Relaxed structures from a DFT study of the intrinsic stacking fault on (111) in a random zinc-blende In0.75Al0.25P alloy

They can include metastable forms and reference structures, such as a clean host or a free molecule. Learned potentials proposed many of the starting structures, and made any amorphous part.

The alloy (18 Al, 54 In and 72 P atoms), relaxed in r2SCAN:
144
Lattice="12.2881 -7.0946 0 0 14.1891 0 0 -2.3649 20.0832" pbc="T T T"
Al 10.252 -5.825 0.432
Al 8.246 -2.407 0.44
Al 12.285 -2.353 0.352
In 6.163 1.139 0.411
In 10.276 1.1 0.379
In 1.998 1.232 0.43
In 4.032 4.731 0.43
In 8.223 4.764 0.413
In 2.015 8.225 0.402
In 4.074 11.783 0.44
In 0.019 11.861 0.429
In 6.173 8.313 0.469
P 10.261 -5.862 2.806
P 8.196 -2.379 2.815
P 0.155 4.814 2.755
P 6.116 1.172 2.945
P 10.27 1.204 2.921
P 8.177 4.769 2.946
P 3.944 -2.475 3.006
P 2.085 1.045 2.982
P 3.992 4.782 2.981
P 2.137 8.195 2.981
P 6.004 8.346 3.01
P 0.116 11.883 2.98
In 6.091 -1.247 3.719
In 10.297 -1.214 3.691
In 0.058 2.415 3.698
Al 2.053 5.916 3.721
In 8.177 -4.75 3.76
Al 2.058 -1.211 3.779
In 4.075 2.388 3.844
In 8.18 2.374 3.791
In 10.268 5.961 3.757
Al 4.031 9.438 3.76
In 0.065 9.463 3.777
In 6.103 5.94 3.857
P 2.05 5.789 6.117
P 4.073 9.413 6.134
P 2.033 -1.172 6.167
P 10.232 -1.224 6.241
P 0.151 2.457 6.249
P 8.223 -4.896 6.317
P 6.133 -1.208 6.254
P 8.04 2.435 6.336
P 12.227 2.365 6.306
P 10.146 6.007 6.305
P 4.132 2.533 6.403
P 6.259 5.872 6.424
Al 2.086 3.59 7.044
In 12.28 -7.037 7.093
In 6.145 -3.611 7.07
In 10.279 -3.607 7.125
In 8.185 0.011 7.102
In 4.081 0.055 7.082
In 10.158 3.595 7.144
In 0.037 7.04 7.085
In 4.072 7.043 7.079
In 2.048 10.629 7.095
Al 6.142 3.609 7.174
Al 8.208 7.063 7.172
P 2.05 3.594 9.424
P 12.186 -7.027 9.648
P 6.141 -3.57 9.61
P 4.074 0 9.62
P 8.235 -0.033 9.641
P 6.244 3.657 9.566
P 8.308 7.045 9.587
P 0.102 7.119 9.633
P 3.962 7.17 9.635
P 10.285 -3.689 9.663
P 10.121 3.601 9.689
P 2.009 10.516 9.652
In 6.167 1.227 10.432
In 2.013 1.256 10.419
In 4.076 4.748 10.435
Al 8.194 4.779 10.408
In 6.159 8.217 10.412
Al 10.228 -5.929 10.456
In 4.061 -2.399 10.48
In 8.237 -2.431 10.481
In 10.294 1.184 10.498
In 0.033 4.715 10.512
In 12.259 4.746 10.458
Al 2.009 8.261 10.462
P 8.184 4.747 12.801
P 10.246 -5.755 12.866
P 1.898 8.188 12.863
P 8.347 -2.458 13.029
P 4.076 -2.358 13.022
P 6.18 1.159 12.979
P 2.038 1.373 12.97
P 3.937 4.647 13.005
P 6.097 8.231 12.956
P 0.015 11.89 12.997
P 10.402 1.086 13.052
P 0.019 4.723 13.091
In 12.285 -6.983 13.809
In 6.18 -3.564 13.799
Al 10.321 -3.54 13.798
In 8.258 -0.046 13.828
In 4.044 0.063 13.84
In 10.236 3.54 13.761
In 6.128 3.572 13.772
Al 0.046 7.016 13.835
In 3.997 7.072 13.8
In 8.234 7.123 13.764
In 2.013 10.56 13.831
Al 1.984 3.566 13.855
P 10.384 -3.491 16.211
P 6.141 -3.522 16.33
P 1.94 3.47 16.267
P 10.235 3.544 16.304
P 6.138 3.599 16.318
P 0.142 6.976 16.265
P 8.238 7.147 16.316
P 8.19 -0.007 16.367
P 0.101 0.064 16.365
P 3.933 0.073 16.396
P 3.982 7.159 16.361
P 2.005 10.462 16.385
In 10.334 1.135 17.117
Al 0.043 4.693 17.075
In 4.009 4.728 17.115
Al 2.011 8.209 17.15
In 10.304 -5.847 17.229
In 4.032 -2.375 17.155
In 8.262 -2.413 17.159
Al 1.999 1.235 17.163
In 6.096 1.2 17.161
In 8.21 4.771 17.208
In 6.127 8.285 17.187
In 0.003 11.838 17.171
P 0.009 4.582 19.495
P 2.024 8.24 19.536
P 1.92 1.256 19.566
P 4.129 4.744 19.647
P 6.266 -5.837 19.736
P 8.212 -2.54 19.707
P 4.05 -2.371 19.686
P 10.271 1.145 19.66
P 6.135 1.189 19.693
P 8.32 4.838 19.75
P 12.155 4.822 19.717
P 10.262 -5.882 19.808

The alloy (18 Al, 54 In and 72 P atoms), relaxed in r2SCAN:
144
Lattice="12.2881 -7.0946 0 0 14.1891 0 2.048 1.1824 20.0841" pbc="T T T"
Al 10.249 -5.82 0.434
Al 8.252 -2.401 0.443
Al 12.288 -2.358 0.356
In 6.167 1.139 0.417
In 10.276 1.098 0.375
In 1.999 1.239 0.432
In 4.033 4.731 0.437
In 8.225 4.763 0.414
In 12.301 4.762 0.429
In 2.021 8.226 0.396
In 4.069 11.79 0.431
In 6.173 8.312 0.459
P 8.202 -2.378 2.819
P 12.443 -2.289 2.761
P 10.259 8.328 2.81
P 10.27 1.196 2.917
P 8.177 4.767 2.945
P 2.082 1.045 2.985
P 6.117 1.169 2.951
P 3.991 4.776 2.986
P 12.399 4.788 2.979
P 2.136 8.19 2.974
P 6.004 8.344 3.001
P 3.942 11.716 2.995
In 12.345 -4.684 3.714
In 6.091 -1.253 3.717
In 10.302 -1.216 3.705
Al 2.052 5.911 3.723
Al 4.03 9.439 3.74
In 4.075 2.383 3.849
In 8.184 2.373 3.789
In 12.351 2.366 3.766
In 10.265 5.962 3.761
In 8.174 9.439 3.761
Al 2.057 12.977 3.773
In 6.102 5.939 3.851
P 2.052 5.785 6.121
P 4.071 9.419 6.109
P 2.039 13.018 6.161
P 12.441 -4.641 6.271
P 6.141 -1.214 6.253
P 10.246 -1.219 6.26
P 8.05 2.441 6.333
P 12.224 2.373 6.292
P 10.141 6.017 6.31
P 8.222 9.294 6.32
P 4.136 2.528 6.409
P 6.255 5.872 6.416
In 10.276 -3.607 7.142
In 4.09 0.046 7.082
In 8.188 0.017 7.097
In 12.342 -0.035 7.093
Al 2.093 3.587 7.06
In 10.164 3.607 7.149
In 4.071 7.057 7.056
In 12.286 7.139 7.1
In 2.047 10.626 7.076
In 6.137 10.568 7.066
Al 6.149 3.608 7.165
Al 8.194 7.064 7.176
P 2.067 3.587 9.445
P 4.085 -0.019 9.62
P 8.229 -0.021 9.634
P 12.418 0.062 9.643
P 6.255 3.655 9.553
P 8.279 7.037 9.594
P 3.96 7.198 9.606
P 2.01 10.505 9.628
P 6.121 10.596 9.605
P 10.274 -3.695 9.686
P 10.133 3.613 9.695
P 12.193 7.129 9.656
In 8.199 -2.426 10.448
In 2.023 1.232 10.415
In 6.159 1.236 10.44
In 4.106 4.789 10.394
Al 8.196 4.769 10.419
Al 10.22 8.224 10.427
In 12.323 -2.351 10.466
In 10.295 1.193 10.48
In 12.286 4.713 10.498
In 6.136 8.212 10.466
Al 2.044 8.284 10.512
In 4.045 11.768 10.479
P 8.21 4.702 12.817
P 10.231 8.272 12.817
P 4.081 4.896 12.95
P 8.134 -2.405 12.986
P 12.306 -2.203 13.02
P 10.396 1.095 13.027
P 6.124 1.202 12.991
P 2.053 1.265 12.963
P 5.992 8.19 13.029
P 2.058 8.279 12.959
P 3.945 11.737 13.02
P 12.444 4.635 13.051
In 10.263 -3.535 13.783
In 4.054 -0.041 13.84
In 8.224 -0.002 13.797
Al 12.384 0.045 13.809
In 10.273 3.521 13.782
In 6.109 3.62 13.81
Al 4.011 7.111 13.804
In 8.175 7.077 13.755
In 12.295 7.085 13.763
Al 2.071 10.538 13.845
In 2.067 3.644 13.855
In 6.059 10.605 13.853
P 12.434 0.077 16.219
P 3.97 7.019 16.233
P 10.279 -3.502 16.333
P 8.186 0.029 16.329
P 10.221 3.553 16.33
P 8.187 7.13 16.303
P 12.292 7.093 16.306
P 2.177 10.51 16.272
P 4.056 -0.165 16.394
P 2.159 3.605 16.398
P 5.989 3.631 16.371
P 6.037 10.698 16.402
In 10.303 1.153 17.148
In 12.368 4.678 17.107
Al 2.092 8.239 17.091
In 6.051 8.253 17.103
Al 4.053 11.757 17.142
In 8.178 -2.351 17.203
In 12.35 -2.293 17.219
In 2.054 1.191 17.197
In 6.084 1.188 17.154
In 8.142 4.745 17.171
Al 4.056 4.792 17.155
In 10.256 8.306 17.205
P 2.062 8.125 19.505
P 4.067 11.79 19.53
P 3.974 4.809 19.562
P 6.179 8.283 19.638
P 14.202 -5.819 19.735
P 8.316 -2.282 19.748
P 10.26 1.012 19.699
P 6.099 1.187 19.685
P 8.185 4.735 19.701
P 12.314 4.689 19.652
P 10.369 8.383 19.748
P 12.311 -2.331 19.804

The alloy (18 Al, 54 In and 72 P atoms), relaxed in r2SCAN:
144
Lattice="12.2881 -7.0946 0 0 14.1891 0 -2.048 1.1824 20.0855" pbc="T T T"
Al 10.247 -5.822 0.429
Al 8.248 -2.403 0.438
In 6.158 1.141 0.41
In 10.278 1.095 0.374
In 1.997 1.239 0.436
Al 0.001 4.742 0.353
In 4.032 4.727 0.435
In 8.218 4.769 0.415
In 2.017 8.232 0.399
In 4.063 11.785 0.44
In 0.021 11.859 0.429
In 6.181 8.312 0.464
P 10.261 -5.861 2.804
P 8.2 -2.383 2.815
P 0.161 4.809 2.756
P 6.112 1.17 2.942
P 10.275 1.197 2.915
P 8.175 4.772 2.944
P 2.085 1.047 2.99
P 3.992 4.777 2.987
P 2.141 8.192 2.979
P 6.007 8.343 3.008
P 3.942 11.712 3.004
P 0.12 11.885 2.98
In 6.091 -1.25 3.711
In 10.303 -1.219 3.69
In 0.056 2.413 3.71
Al 2.054 5.914 3.729
In 8.18 2.372 3.769
In 10.269 5.962 3.751
Al 4.033 9.437 3.757
In 8.178 9.435 3.763
In 0.068 9.463 3.763
Al 2.062 12.979 3.783
In 4.077 2.387 3.855
In 6.101 5.939 3.862
P 2.045 5.791 6.131
P 4.07 9.419 6.132
P 2.043 -1.167 6.172
P 6.134 -1.205 6.245
P 10.239 -1.229 6.239
P 8.038 2.439 6.309
P 0.143 2.458 6.267
P 10.143 6.012 6.297
P 8.219 9.283 6.321
P -0.06 9.47 6.288
P 4.136 2.537 6.415
P 6.251 5.87 6.431
In 10.265 -3.609 7.143
In -0.007 0.048 7.092
In 8.192 0.018 7.07
In 4.092 0.059 7.094
Al 2.086 3.587 7.058
In 10.153 3.595 7.113
In 0.031 7.061 7.084
In 4.067 7.053 7.084
In 2.044 10.632 7.097
In 6.148 10.581 7.06
Al 6.155 3.605 7.179
Al 8.202 7.05 7.179
P 2.057 3.58 9.442
P 4.096 0.004 9.636
P 8.252 -0.02 9.6
P 6.278 3.643 9.574
P 10.118 3.588 9.649
P 8.302 7.014 9.597
P 0.086 7.16 9.632
P 3.96 7.185 9.641
P 6.149 10.622 9.597
P -0.102 14.23 9.646
P 10.259 -3.693 9.688
P 2 10.519 9.656
In 2.01 1.226 10.427
In 0.022 4.745 10.444
In 4.11 4.751 10.393
In 6.17 8.226 10.409
Al 10.224 8.232 10.437
In 8.215 -2.388 10.485
In 6.204 1.216 10.452
In 10.269 1.205 10.53
Al 8.229 4.747 10.451
Al 2.002 8.272 10.487
In -0.059 11.811 10.467
In 4.064 11.781 10.46
P 10.239 -5.866 12.831
P 8.341 4.633 12.87
P 4.124 4.686 12.945
P 1.888 8.203 12.901
P 8.207 -2.201 13.034
P 6.303 1.102 13.009
P 2.024 1.207 12.981
P -0.003 4.894 12.987
P 6.153 8.276 12.952
P -0.145 11.734 13.011
P 4.044 11.791 12.995
P 10.253 1.182 13.105
In 8.231 7.043 13.746
In 6.169 -3.513 13.825
In 10.256 -3.493 13.809
In 4.127 0.011 13.79
Al 8.271 0.037 13.842
In 6.225 3.521 13.788
Al 10.242 3.477 13.824
Al -0.052 7.117 13.823
In 4.046 7.097 13.758
In 1.966 10.592 13.833
In -0.054 14.152 13.809
In 2.007 3.601 13.856
P 8.329 0.072 16.243
P -0.108 7.022 16.247
P 4.09 0.035 16.326
P 10.355 3.436 16.256
P 6.15 3.556 16.334
P 4.071 7.139 16.307
P 8.213 7.081 16.292
P 6.178 -3.492 16.365
P 10.351 -3.503 16.366
P 1.892 3.621 16.405
P 1.935 10.693 16.386
P -0.045 14.029 16.368
Al 10.286 1.155 17.075
In 8.28 4.686 17.137
In 1.954 8.263 17.135
Al -0.049 11.764 17.123
In 10.25 -5.904 17.198
In 4.068 -2.345 17.206
In 8.264 -2.301 17.226
In 1.982 1.176 17.16
In 6.203 1.156 17.16
In 4.055 4.748 17.158
Al -0.047 4.785 17.154
In 6.164 8.298 17.181
P 10.256 1.036 19.496
P -0.028 11.792 19.518
P -0.127 4.807 19.561
P 10.107 -5.819 19.735
P 6.159 1.014 19.708
P 1.996 1.178 19.69
P 4.088 4.736 19.691
P 8.218 4.693 19.674
P 2.082 8.288 19.661
P 6.275 8.382 19.732
P 4.212 -2.282 19.751
P 8.218 -2.331 19.808

The alloy (18 Al, 54 In and 72 P atoms), relaxed in r2SCAN:
144
Lattice="12.2881 -7.0946 0 0 14.1891 0 2.048 1.1824 20.0844" pbc="T T T"
Al 10.251 -5.823 0.422
Al 8.26 -2.398 0.416
Al 12.278 -2.365 0.365
In 6.165 1.144 0.413
In 10.259 1.097 0.39
In 1.997 1.232 0.434
In 4.019 4.734 0.423
In 8.212 4.765 0.422
In 12.296 4.753 0.416
In 2.017 8.228 0.415
In 4.089 11.791 0.444
In 6.184 8.326 0.465
P 8.207 -2.376 2.796
P 12.44 -2.293 2.768
P 10.262 8.329 2.799
P 6.118 1.173 2.946
P 10.265 1.198 2.93
P 2.083 1.044 2.986
P 3.987 4.781 2.975
P 8.173 4.77 2.95
P 12.399 4.786 2.969
P 2.137 8.194 2.993
P 6.009 8.354 3.007
P 3.953 11.717 3.005
In 12.343 -4.689 3.716
In 6.103 -1.248 3.711
In 10.298 -1.219 3.705
Al 2.05 5.911 3.729
In 4.074 2.389 3.841
In 8.178 2.377 3.795
In 12.349 2.37 3.775
In 6.096 5.945 3.847
In 10.268 5.963 3.753
Al 4.035 9.442 3.757
In 8.183 9.445 3.755
Al 2.057 12.973 3.769
P 2.047 5.785 6.128
P 4.076 9.423 6.129
P 6.145 -1.208 6.245
P 2.035 13.01 6.157
P 12.433 -4.651 6.272
P 10.234 -1.226 6.257
P 8.037 2.442 6.337
P 12.22 2.373 6.303
P 10.14 6.008 6.301
P 8.229 9.293 6.311
P 4.128 2.535 6.399
P 6.248 5.874 6.413
In 8.187 0.021 7.103
In 12.327 -0.041 7.088
In 4.087 0.052 7.059
Al 2.081 3.582 7.058
In 4.069 7.056 7.07
In 12.282 7.128 7.1
In 2.045 10.625 7.093
In 6.156 10.578 7.063
In 10.277 -3.61 7.152
Al 6.137 3.612 7.167
In 10.153 3.602 7.153
Al 8.196 7.06 7.16
P 2.048 3.574 9.443
P 4.089 -0.007 9.593
P 8.236 -0.005 9.64
P 12.397 0.055 9.636
P 6.235 3.662 9.558
P 8.289 7.035 9.572
P 3.97 7.196 9.624
P 6.171 10.62 9.602
P 10.282 -3.696 9.698
P 10.113 3.608 9.7
P 12.192 7.111 9.658
P 2.018 10.511 9.652
In 2.02 1.212 10.406
In 6.156 1.238 10.43
In 4.075 4.777 10.396
Al 8.178 4.777 10.412
In 6.165 8.228 10.429
Al 10.224 8.218 10.418
In 4.082 11.782 10.434
In 8.239 -2.393 10.485
In 12.322 -2.35 10.485
In 10.294 1.2 10.51
In 12.264 4.697 10.504
Al 2.026 8.269 10.486
P 8.141 4.731 12.801
P 10.252 8.25 12.797
P 2.032 1.179 12.95
P 3.914 4.824 12.946
P 1.942 8.204 12.902
P 8.354 -2.267 13.028
P 12.315 -2.224 13.047
P 6.124 1.217 12.975
P 6.131 8.295 12.975
P 4.124 11.802 12.957
P 10.377 1.117 13.068
P 12.3 4.533 13.053
In 10.229 5.874 13.742
In 12.261 -4.678 13.755
In 6.179 -1.183 13.836
Al 10.318 -1.155 13.808
Al 12.336 2.263 13.819
In 4.053 2.439 13.834
In 8.249 2.361 13.76
In 6.076 5.89 13.786
Al 2.011 5.975 13.81
In 4.008 9.424 13.823
In 8.239 9.479 13.776
In 2.053 12.972 13.827
P 10.26 -1.223 16.188
P 12.438 2.252 16.227
P 2.161 6.007 16.239
P 12.291 -4.701 16.297
P 8.21 2.342 16.308
P 6.009 5.849 16.344
P 10.248 5.898 16.298
P 8.171 9.433 16.319
P 6.012 -1.258 16.385
P 4.076 2.54 16.383
P 3.954 9.521 16.392
P 2.175 12.982 16.378
In 10.303 1.139 17.115
In 12.344 4.667 17.105
Al 4.038 4.794 17.147
Al 2.075 8.243 17.127
In 6.062 8.274 17.129
In 8.19 -2.355 17.167
In 12.359 -2.306 17.174
In 2.056 1.213 17.187
In 6.102 1.184 17.152
In 8.152 4.731 17.159
In 10.255 8.286 17.201
Al 4.068 11.787 17.165
P 2.05 8.123 19.541
P 3.954 4.8 19.562
P 4.087 11.794 19.555
P 14.203 -5.824 19.73
P 8.328 -2.277 19.722
P 10.252 1.017 19.677
P 6.101 1.184 19.689
P 8.175 4.739 19.696
P 12.293 4.682 19.656
P 6.185 8.301 19.664
P 10.37 8.38 19.749
P 12.315 -2.338 19.773

The alloy (18 Al, 54 In and 72 P atoms), relaxed in r2SCAN:
144
Lattice="12.2881 -7.0946 0 0 14.1891 0 -2.048 1.1824 20.0844" pbc="T T T"
Al 10.253 -5.829 0.427
Al 8.256 -2.404 0.432
In 10.277 1.098 0.395
In 2 1.236 0.431
In 6.148 1.16 0.417
Al 0.011 4.73 0.354
In 4.019 4.735 0.422
In 8.195 4.777 0.416
In 2.023 8.23 0.415
In 0.024 11.848 0.427
In 4.07 11.782 0.438
In 6.177 8.313 0.456
P 10.26 -5.866 2.803
P 8.205 -2.383 2.81
P 0.16 4.802 2.76
P 6.108 1.179 2.948
P 10.271 1.197 2.937
P 8.164 4.772 2.945
P 2.082 1.045 2.985
P 3.987 4.781 2.974
P 2.141 8.194 2.992
P 6.004 8.346 3
P 3.945 11.714 3.002
P 0.118 11.88 2.978
In 6.096 -1.247 3.704
In 10.303 -1.223 3.7
In 0.055 2.407 3.713
Al 2.053 5.911 3.73
In 10.265 5.956 3.746
In 8.176 2.377 3.786
Al 4.037 9.44 3.759
In 8.177 9.436 3.755
In 0.066 9.464 3.78
Al 2.06 12.976 3.776
In 4.068 2.392 3.85
In 6.092 5.944 3.856
P 2.051 5.785 6.131
P 4.083 9.421 6.133
P 2.041 -1.177 6.163
P 6.142 -1.204 6.239
P 10.242 -1.23 6.252
P 0.15 2.447 6.268
P 8.035 2.444 6.329
P 10.143 6.005 6.294
P 8.225 9.288 6.312
P -0.061 9.469 6.306
P 4.129 2.538 6.408
P 6.247 5.877 6.422
In 10.275 -3.616 7.141
In -0.006 0.036 7.093
In 8.191 0.02 7.085
In 4.088 0.056 7.069
Al 2.083 3.584 7.067
In 10.151 3.598 7.141
In 0.042 7.054 7.088
In 4.065 7.057 7.085
In 2.054 10.624 7.097
In 6.158 10.586 7.067
Al 6.138 3.617 7.172
Al 8.202 7.056 7.161
P 2.046 3.578 9.455
P 6.167 -3.555 9.608
P 4.085 0.004 9.605
P 8.237 -0.009 9.62
P 6.232 3.673 9.564
P 8.296 7.026 9.573
P 0.107 7.148 9.635
P 3.959 7.198 9.643
P -0.101 14.206 9.648
P 10.274 -3.71 9.684
P 10.106 3.599 9.684
P 2.022 10.51 9.656
In 2.006 1.214 10.416
In 6.169 1.246 10.414
In 4.072 4.779 10.426
Al 8.185 4.77 10.421
In 6.172 8.23 10.399
Al 10.226 8.212 10.429
In 8.25 -2.39 10.48
In 10.288 1.194 10.5
In 0.013 4.739 10.468
Al 2.011 8.273 10.51
In -0.032 11.788 10.469
In 4.076 11.795 10.451
P 8.164 4.718 12.815
P 10.261 8.245 12.815
P 1.913 8.213 12.938
P 6.153 8.3 12.933
P 4.117 -2.365 12.98
P 8.383 -2.259 13.024
P 2.008 1.176 12.962
P 6.154 1.226 12.952
P 3.918 4.824 12.986
P -0.008 4.863 13.022
P -0.002 11.624 13.006
P 10.369 1.111 13.055
In 8.243 -4.698 13.762
In 6.209 -1.171 13.798
In -0.036 2.432 13.796
In 4.065 2.403 13.803
In 8.266 2.352 13.8
In 6.109 5.907 13.769
In 10.248 5.869 13.763
Al 1.962 5.953 13.789
Al -0.005 9.389 13.832
In 4.032 9.416 13.769
In 2.008 12.96 13.829
Al 10.326 -1.135 13.853
P 1.912 5.866 16.199
P 8.221 -4.704 16.302
P 6.165 -1.221 16.332
P 10.359 -1.097 16.27
P 4.108 2.33 16.34
P 6.171 5.883 16.317
P 10.36 5.884 16.329
P 4.061 9.43 16.315
P -0.12 9.515 16.252
P 8.333 2.275 16.362
P -0.027 2.53 16.354
P 1.911 12.931 16.38
Al 10.302 1.158 17.111
In 4.032 4.746 17.117
Al -0.032 4.794 17.109
In 1.954 8.262 17.1
Al -0.033 11.769 17.114
In 10.261 -5.898 17.192
In 8.284 -2.323 17.216
In 1.989 1.18 17.154
In 6.196 1.152 17.192
In 8.264 4.695 17.165
In 6.162 8.288 17.174
In 4.069 11.819 17.194
P 10.261 1.032 19.53
P -0.124 4.797 19.534
P -0.018 11.782 19.517
P 2.079 8.294 19.637
P 10.113 -5.828 19.734
P 4.22 -2.283 19.744
P 6.151 1.025 19.739
P 1.999 1.177 19.69
P 4.068 4.748 19.664
P 8.2 4.698 19.702
P 6.274 8.388 19.73
P 8.23 -2.341 19.804

The alloy (18 Al, 54 In and 72 P atoms), relaxed in r2SCAN:
144
Lattice="12.2881 -7.0946 0 0 14.1891 0 0 -2.3649 20.085" pbc="T T T"
Al 10.259 -5.838 0.43
Al 8.252 -2.4 0.431
Al 12.287 -2.355 0.367
In 6.159 1.147 0.416
In 10.274 1.111 0.389
In 1.99 1.211 0.431
In 4.027 4.744 0.424
In 8.22 4.768 0.409
In 2.016 8.244 0.42
In 0.015 11.848 0.41
In 4.072 11.782 0.434
In 6.176 8.324 0.465
P 10.267 -5.871 2.805
P 8.201 -2.378 2.808
P 0.153 4.811 2.77
P 6.112 1.173 2.948
P 10.267 1.205 2.93
P 8.174 4.767 2.94
P 3.947 -2.478 2.999
P 2.078 1.037 2.983
P 3.989 4.785 2.977
P 2.14 8.199 2.995
P 6.008 8.349 3.006
P 0.115 11.877 2.963
In 6.095 -1.25 3.711
In 10.296 -1.213 3.701
In 0.057 2.41 3.711
Al 2.052 5.916 3.73
In 8.183 -4.75 3.753
Al 2.057 -1.219 3.771
In 4.068 2.389 3.838
In 8.174 2.377 3.793
In 6.1 5.942 3.849
In 10.268 5.952 3.751
Al 4.038 9.441 3.763
In 0.063 9.466 3.78
P 2.048 5.792 6.129
P 4.081 9.423 6.137
P 2.038 -1.179 6.157
P 6.144 -1.203 6.245
P 8.226 -4.894 6.311
P 10.234 -1.221 6.254
P 0.149 2.45 6.266
P 8.035 2.446 6.337
P 12.226 2.376 6.308
P 10.141 6.003 6.296
P 4.126 2.535 6.398
P 6.251 5.877 6.414
In 12.281 -7.059 7.084
In 6.157 -3.603 7.071
In 10.276 -3.608 7.138
In 8.188 0.025 7.103
In 4.087 0.052 7.064
Al 2.085 3.589 7.056
In 0.037 7.055 7.092
In 4.071 7.054 7.078
In 2.052 10.627 7.1
Al 6.132 3.616 7.168
In 10.154 3.597 7.153
Al 8.202 7.061 7.157
P 2.051 3.583 9.441
P 12.186 -7.085 9.638
P 6.165 -3.558 9.613
P 4.086 -0.011 9.599
P 8.233 -0.006 9.641
P 6.226 3.668 9.56
P 8.297 7.033 9.568
P 0.102 7.141 9.64
P 3.968 7.187 9.634
P 10.278 -3.702 9.681
P 10.114 3.595 9.699
P 2.022 10.508 9.658
Al 10.233 -5.969 10.415
In 2.006 1.216 10.376
In 6.154 1.245 10.423
In 4.07 4.774 10.437
Al 8.182 4.772 10.399
In 6.17 8.229 10.406
In 4.074 -2.404 10.47
In 8.248 -2.395 10.486
In 10.29 1.19 10.53
In 0.025 4.731 10.478
In 12.263 4.695 10.491
Al 2.02 8.263 10.485
P 10.274 -5.929 12.798
P 8.152 4.729 12.781
P 2.009 1.188 12.91
P 1.928 8.198 12.897
P 6.143 8.302 12.944
P 4.11 -2.378 13.005
P 8.375 -2.272 13.03
P 6.128 1.23 12.965
P 0.013 4.847 13.036
P 3.911 4.822 13.003
P 0.009 11.636 13.038
P 10.374 1.107 13.095
In 10.228 5.884 13.724
In 8.25 -4.719 13.763
In 12.274 -4.684 13.816
In 2.02 -1.181 13.832
In 6.204 -1.172 13.807
Al 10.335 -1.171 13.846
In 4.03 2.399 13.828
In 8.247 2.374 13.769
In 6.106 5.905 13.766
Al 1.965 5.97 13.813
Al 0.044 9.375 13.813
In 4.012 9.398 13.797
P 10.381 -1.286 16.247
P 1.914 5.988 16.243
P 0.144 9.423 16.217
P 8.218 -4.779 16.303
P 6.162 -1.215 16.345
P 8.219 2.365 16.319
P 6.119 5.88 16.311
P 10.247 5.951 16.272
P 2.03 -1.008 16.381
P 3.952 2.312 16.377
P 0.102 2.444 16.385
P 3.956 9.372 16.356
In 4.044 -2.379 17.149
In 10.329 1.14 17.085
Al 0.045 4.726 17.112
In 3.994 4.75 17.114
Al 2.008 8.231 17.107
In 0.009 11.826 17.133
In 8.258 -2.4 17.159
Al 2 1.232 17.191
In 6.11 1.192 17.156
In 8.216 4.754 17.2
In 6.119 8.273 17.178
In 10.306 -5.881 17.25
P 0.016 4.592 19.532
P 2.028 8.245 19.51
P 10.258 1.145 19.638
P 1.916 1.241 19.595
P 6.269 -5.826 19.732
P 8.211 -2.524 19.713
P 4.052 -2.373 19.687
P 6.131 1.195 19.695
P 4.124 4.765 19.651
P 8.32 4.842 19.748
P 12.153 4.805 19.69
P 10.268 -5.895 19.828
